Relaxed structures from a DFT study of an ordered monolayer of the phosphonic acid C8H19O3P (R-PO(OH)2 → RPO3H* + ½ H2, R = octyl) on bare TiN(100)

They can include metastable forms, forms that only their symmetry keeps from distorting, and reference structures, such as a clean host or a free molecule. Many lattices were held, and may come from another functional. Learned potentials proposed many of the starting structures, and made any amorphous part.

A slab (16 C, 36 H, 28 N, 6 O, 2 P and 28 Ti atoms), relaxed in rev-vdW-DF2 with the first 28 atoms held:
116
Lattice="-5.7992 7.4561 0 -5.7992 -3.3138 0 0 0 42" pbc="T T F"
Ti -6.214 -1.243 1
N -4.142 -0.829 1
Ti -2.071 -0.414 1
N 0 0 1
N -6.628 0.828 1
Ti -4.557 1.243 1
N -2.485 1.657 1
N -9.113 2.485 1
Ti -7.042 2.9 1
N -4.971 3.314 1
Ti -2.9 3.728 1
Ti -9.527 4.556 1
N -7.456 4.971 1
Ti -5.385 5.385 1
N -6.214 -1.243 3.112
Ti -4.142 -0.829 3.112
N -2.071 -0.414 3.112
Ti 0 0 3.112
Ti -6.628 0.828 3.112
N -4.557 1.243 3.112
Ti -2.485 1.657 3.112
Ti -9.113 2.485 3.112
N -7.042 2.9 3.112
Ti -4.971 3.314 3.112
N -2.9 3.728 3.112
N -9.527 4.557 3.112
Ti -7.456 4.971 3.112
N -5.385 5.385 3.112
Ti -6.237 -1.244 5.224
N -4.149 -0.829 5.24
Ti -2.073 -0.417 5.224
N -6.628 0.833 5.247
Ti -4.535 1.267 5.225
Ti -7.036 2.913 5.242
Ti -2.92 3.729 5.237
N -11.594 4.138 5.236
Ti -9.505 4.542 5.211
Ti -5.386 5.363 5.238
N -2.485 1.658 5.26
N -9.111 2.481 5.252
N -4.974 3.313 5.275
N -7.451 4.973 5.265
Ti -4.143 -0.837 7.233
Ti -0.013 0.006 7.22
Ti -6.626 0.823 7.235
N -2.073 -0.414 7.348
N -8.684 0.429 7.339
N -4.569 1.216 7.32
Ti -9.123 2.504 7.34
N -7.031 2.889 7.348
N -9.54 4.567 7.281
N -6.203 -1.244 7.369
Ti -2.477 1.641 7.394
Ti -4.97 3.308 7.423
Ti -7.441 4.98 7.382
N -5.391 5.396 7.366
O -2.625 1.675 9.429
O -9.134 2.789 9.447
O -4.779 3.125 9.479
O -7.69 4.943 9.516
O -4.334 -2.34 10.049
P -8.823 4.142 10.117
H -8.703 1.448 10.171
P -3.516 2.652 10.21
H -5.158 -2.735 10.401
O -8.447 0.597 10.665
H -4.821 0.092 10.835
H -5.991 1.231 11.51
H -4.572 5.758 11.569
C -5.007 0.765 11.691
C -3.923 1.845 11.768
C -8.658 3.75 11.874
H -7.81 3.047 11.963
H -2.973 1.407 12.122
H -6.343 -1.63 12.296
C -9.966 3.093 12.368
H -8.402 4.661 12.441
H -4.206 2.624 12.496
H -10.725 3.877 12.55
H -4.103 -0.656 13.044
C -5.028 -0.047 12.989
H -5.574 4.19 13.011
C -6.244 -0.952 13.168
H -7.161 -0.332 13.162
H -8.979 1.525 13.464
C -9.814 2.234 13.622
H -1.707 -0.049 13.861
H -4.978 0.646 13.851
C -5.292 4.76 13.918
H -6.13 5.461 14.098
H -6.628 2.375 14.388
H -5.258 -2.389 14.454
C -6.174 -1.766 14.461
H -9.536 2.858 14.493
C -1.588 0.656 14.709
H -2.507 1.274 14.715
H -4.288 3.14 14.937
C -5.163 3.799 15.099
H -6.053 -1.073 15.316
C -6.406 2.938 15.317
H -8.592 5.676 15.399
H -7.282 3.591 15.493
H -7.791 0.551 15.792
C -1.502 -0.132 16.017
H -4.943 4.37 16.022
H -6.364 6.737 16.027
C -2.697 -1.061 16.231
H -3.639 -0.491 16.277
H -5.405 1.287 16.285
C -6.268 1.953 16.479
C -7.528 1.118 16.7
H -1.425 0.578 16.861
H -8.388 1.762 16.946
H -8.405 5.818 17.165
H -6.02 2.51 17.401
H -7.403 0.395 17.523
